Relaxed surfaces of InGaS2 (Pmn21)

Miller indices refer to the conventional cell with roughly a = 3.8 Å, b = 4.3 Å, c = 10.2 Å. A slab's termination, or an adsorbate's site, needn't be the most stable one. Unless it was free, the lattice is the bulk crystal's, which may come from another functional.

A (010) slab (6 Ga, 6 In and 12 S atoms), relaxed in r2SCAN+rVV10 with the first 12 atoms held:
24
Lattice="3.7747 0 0 0 10.1486 0 0 0 29.8444" pbc="T T F"
S 1.887 1.446 11.759
Ga 1.887 6.261 12.097
Ga 0 1.187 13.158
S 0 6.521 13.496
S 0 3.358 13.94
In 0 8.947 14.275
In 1.887 3.872 15.57
S 1.887 8.433 15.905
S 1.887 1.446 16.349
Ga 1.887 6.261 16.686
Ga 0 1.187 17.748
S 0 6.521 18.085
S 1.887 1.268 7.016
Ga 0 1.56 8.2
S 0 3.633 9.258
In 0 9.593 9.914
S 1.887 8.06 10.686
In 1.887 3.916 10.874
In 0 8.991 18.971
S 0 2.986 19.158
In 1.887 4.519 19.931
S 1.887 8.707 20.586
Ga 1.887 6.634 21.644
S 0 6.343 22.828

A (011) slab (6 Ga, 6 In and 12 S atoms), relaxed in r2SCAN+rVV10 with the first 10 atoms held:
24
Lattice="3.7747 0 0 0 11.1381 0 0 0 27.7835" pbc="T T F"
S 1.887 5.688 11.352
S 1.887 2.623 12.25
S 0 8.328 12.55
Ga 0 6.028 12.733
In 1.887 9.468 13.824
Ga 1.887 0.967 13.857
In 0 4.311 14.735
S 0 1.78 15.025
S 1.887 7.579 15.533
S 1.887 4.514 16.432
S 1.887 3.369 7.082
Ga 0 4.013 8.131
S 0 6.416 8.08
In 1.887 7.288 9.42
Ga 1.887 9.869 9.926
S 0 0.028 10.115
In 0 2.789 10.512
Ga 0 7.65 17.007
S 0 10.086 17.226
In 1.887 0.499 17.633
Ga 1.887 3.076 18.232
S 0 3.707 19.391
In 0 6.426 19.35
S 1.887 6.922 20.729
